Relaxed structures: I41/amd ScVO4(110) on Pmn21 Cu2CdSiS4(110)

2 cells of ScVO4(110) on 1 of Cu2CdSiS4(110), with [001] along [001]; the film is strained by +3.6% and +1.7% in the plane and −3.1% along its normal. The learned potential PET-MAD placed the film on the substrate, for up to three pairs of terminations. DFT then relaxed up to 6 Å on each side of the interface, with the rest of the substrate held and the rest of the film rigid, and the same atoms of each slab alone.

The interface (10 Cd, 20 Cu, 64 O, 40 S, 16 Sc, 10 Si and 16 V atoms), relaxed in r2SCAN+rVV10:
176
Lattice="6.2235 0 0 0 9.9296 0 0 0 57.6" pbc="T T F"
S 3.618 6.314 7.231
S 0.896 8.89 7.724
Cd 5.972 6.706 7.863
Cu 3 8.234 8.19
S 3.854 3.045 8.341
Si 3.15 4.959 8.823
S 0.994 4.838 8.941
Cu 5.929 3.002 9.031
S 4.173 9.624 9.456
Si 0.084 9.465 9.603
S 0.939 1.444 9.994
Cu 3.241 1.719 10.064
S 3.93 5.658 10.728
Cu 6.219 5.879 10.739
Cd 3.143 8.039 11.203
S 0.591 8.066 11.167
Cd 0.011 2.332 12.193
S 3.712 2.282 12.219
Cu 3.109 4.461 12.521
S 0.84 4.693 12.574
Cu 6.221 8.81 13.248
S 3.952 8.902 13.468
Si 3.154 0.931 13.783
S 1.022 0.811 13.924
S 4.133 5.447 14.313
Si 0.042 5.327 14.454
S 0.84 7.286 14.769
Cu 3.109 7.378 14.99
S 3.952 1.565 15.663
Cu 6.221 1.798 15.716
S 0.595 3.991 16.033
Cd 3.13 3.945 16.087
Cd 0.018 8.098 17.046
S 3.707 8.053 17.1
Cu 3.109 0.317 17.417
S 0.84 0.549 17.471
Cu 6.221 4.666 18.144
S 3.952 4.758 18.365
Si 3.154 6.716 18.679
S 1.022 6.597 18.821
S 4.133 1.303 19.209
Si 0.042 1.183 19.351
S 0.84 3.142 19.666
Cu 3.109 3.233 19.886
S 3.952 7.35 20.559
Cu 6.221 7.583 20.613
S 0.595 9.776 20.93
Cd 3.13 9.73 20.984
Cd 0.018 3.954 21.943
S 3.707 3.908 21.997
Cu 3.109 6.102 22.314
S 0.84 6.334 22.367
Cu 6.221 0.522 23.041
S 3.952 0.613 23.261
Si 3.154 2.572 23.576
S 1.022 2.452 23.717
S 4.133 7.088 24.106
Si 0.042 6.968 24.247
S 0.84 8.927 24.562
Cu 3.109 9.019 24.783
S 3.952 3.206 25.456
Cu 6.221 3.439 25.509
S 0.6 5.635 25.832
Cd 3.124 5.576 25.856
Cd 0.029 9.751 26.848
S 3.715 9.741 26.864
Cu 3.084 1.995 27.231
S 0.819 2.2 27.299
Cu 0.098 6.307 27.978
S 4.04 6.456 28.073
Si 3.192 8.381 28.433
S 1.066 8.276 28.642
S 4.107 2.946 29.029
Cu 2.913 4.802 28.996
Si 0.032 2.947 29.163
S 0.81 4.854 29.588
S 4.032 9.019 30.274
Cu 0.029 9.391 30.295
Cd 2.962 1.377 30.659
S 0.448 1.655 30.838
O 0.122 8.245 32.077
O 2.906 3.128 32.223
O 5.496 4.481 32.176
O 2.5 9.868 32.523
Sc 0.968 3.543 33.063
V 4.291 3.755 33.077
V 1.337 8.82 33.137
Sc 4.472 8.746 33.28
O 2.493 7.688 33.846
O 5.416 2.646 33.892
O 3.58 4.833 34.136
O 0.204 9.636 34.167
O 0.876 5.203 34.411
O 1.684 2.182 34.514
O 4.952 7.188 34.475
O 4.018 0.33 34.604
V 2.855 1.302 35.422
Sc 5.947 1.3 35.436
V 6.045 6.184 35.353
Sc 2.889 6.291 35.396
O 0.934 7.152 36.229
O 3.944 2.269 36.31
O 1.842 0.353 36.379
O 4.996 5.329 36.369
O 0.23 2.831 36.822
O 2.441 4.713 36.819
O 3.367 7.809 36.791
O 5.58 9.674 36.855
V 1.356 3.76 37.73
Sc 4.469 3.761 37.724
Sc 1.357 8.725 37.724
V 4.467 8.725 37.73
O 2.463 2.825 38.645
O 0.249 4.694 38.645
O 5.575 7.79 38.645
O 3.361 9.659 38.645
O 0.909 0.346 39.126
O 4.916 2.211 39.126
O 4.021 5.311 39.126
O 1.804 7.176 39.126
Sc 2.915 1.278 40.048
V 6.024 1.279 40.042
V 2.912 6.244 40.042
Sc 6.026 6.242 40.048
O 4.92 0.368 40.974
O 0.902 2.19 40.973
O 1.808 5.333 40.974
O 4.014 7.155 40.973
O 3.362 2.852 41.438
O 5.57 4.672 41.441
O 0.25 7.817 41.438
O 2.458 9.637 41.441
Sc 1.357 3.761 42.366
V 4.467 3.76 42.372
V 1.356 8.725 42.372
Sc 4.469 8.725 42.366
O 5.575 2.825 43.287
O 3.361 4.694 43.286
O 2.463 7.79 43.287
O 0.249 9.659 43.286
O 4.021 0.346 43.767
O 1.804 2.211 43.768
O 0.909 5.311 43.767
O 4.916 7.176 43.768
V 2.912 1.279 44.683
Sc 6.026 1.278 44.69
Sc 2.915 6.242 44.69
V 6.024 6.244 44.683
O 1.812 0.349 45.608
O 4.044 2.199 45.587
O 4.924 5.314 45.608
O 0.932 7.164 45.587
O 2.389 4.66 46.013
O 5.501 9.624 46.013
O 0.259 2.846 46.131
O 3.37 7.811 46.131
Sc 4.519 3.71 47.017
V 1.388 3.763 47.024
Sc 1.407 8.675 47.017
V 4.5 8.728 47.024
O 2.51 2.74 47.823
O 5.622 7.704 47.823
O 0.294 4.736 47.968
O 3.406 9.701 47.968
O 0.562 0.118 48.325
O 3.673 5.083 48.325
O 5.066 2.383 48.558
O 1.954 7.348 48.558
Sc 3.264 1.379 49.203
Sc 0.152 6.344 49.203
V 6.194 1.256 49.412
V 3.082 6.22 49.412
O 1.438 1.734 50.176
O 4.55 6.699 50.176
O 4.912 0.636 50.329
O 1.8 5.601 50.329

The strained slab of I41/amd ScVO4(110) alone (64 O, 16 Sc and 16 V atoms), relaxed in r2SCAN+rVV10:
96
Lattice="6.2235 0 0 0 9.9296 0 0 0 32" pbc="T T F"
O 3.36 3.112 6.891
O 0.248 8.077 6.891
O 6.103 4.225 7.049
O 2.991 9.19 7.048
V 4.64 3.739 7.813
V 1.528 8.704 7.813
Sc 1.715 3.859 7.997
Sc 4.827 8.824 7.997
O 3.515 4.863 8.665
O 0.403 9.828 8.665
O 5.228 2.611 8.909
O 2.116 7.575 8.909
O 1.849 2.25 9.251
O 4.96 7.215 9.251
O 4.088 0.26 9.399
O 0.976 5.225 9.399
Sc 6.093 1.234 10.199
V 2.96 1.284 10.19
Sc 2.981 6.198 10.199
V 6.071 6.249 10.19
O 1.834 0.356 11.079
O 4.946 5.321 11.079
O 3.947 2.188 11.209
O 0.835 7.152 11.209
O 0.268 2.834 11.599
O 2.499 4.69 11.621
O 3.38 7.799 11.599
O 5.611 9.655 11.621
V 1.366 3.767 12.522
Sc 4.479 3.768 12.516
Sc 1.367 8.733 12.516
V 4.478 8.732 12.522
O 2.473 2.833 13.437
O 0.259 4.702 13.436
O 5.585 7.797 13.437
O 3.371 9.666 13.436
O 0.919 0.353 13.917
O 4.926 2.219 13.918
O 4.031 5.318 13.917
O 1.815 7.183 13.918
Sc 2.925 1.285 14.839
V 6.034 1.286 14.833
Sc 6.037 6.25 14.839
V 2.922 6.251 14.833
O 4.93 0.376 15.765
O 0.912 2.197 15.764
O 1.818 5.34 15.765
O 4.024 7.162 15.764
O 3.372 2.859 16.23
O 5.58 4.679 16.233
O 0.261 7.824 16.23
O 2.468 9.644 16.233
Sc 1.367 3.768 17.157
V 4.478 3.767 17.163
V 1.366 8.732 17.163
Sc 4.479 8.733 17.157
O 5.585 2.833 18.078
O 3.371 4.702 18.078
O 2.473 7.797 18.078
O 0.259 9.666 18.078
O 4.031 0.353 18.559
O 1.815 2.219 18.559
O 0.919 5.318 18.559
O 4.926 7.183 18.559
V 2.922 1.286 19.475
Sc 6.037 1.285 19.481
Sc 2.925 6.25 19.481
V 6.034 6.251 19.475
O 1.822 0.356 20.399
O 4.054 2.207 20.378
O 4.934 5.321 20.399
O 0.942 7.171 20.378
O 2.399 4.667 20.804
O 5.511 9.632 20.804
O 0.269 2.854 20.922
O 3.38 7.819 20.922
Sc 4.529 3.717 21.809
V 1.398 3.77 21.815
Sc 1.418 8.682 21.809
V 4.51 8.735 21.815
O 2.52 2.747 22.614
O 5.632 7.712 22.614
O 0.304 4.744 22.759
O 3.416 9.708 22.759
O 0.572 0.126 23.117
O 3.684 5.09 23.117
O 5.076 2.39 23.349
O 1.964 7.355 23.349
Sc 3.274 1.387 23.995
Sc 0.162 6.351 23.995
V 6.204 1.263 24.203
V 3.093 6.227 24.203
O 1.448 1.741 24.967
O 4.56 6.706 24.967
O 4.922 0.643 25.121
O 1.81 5.608 25.121
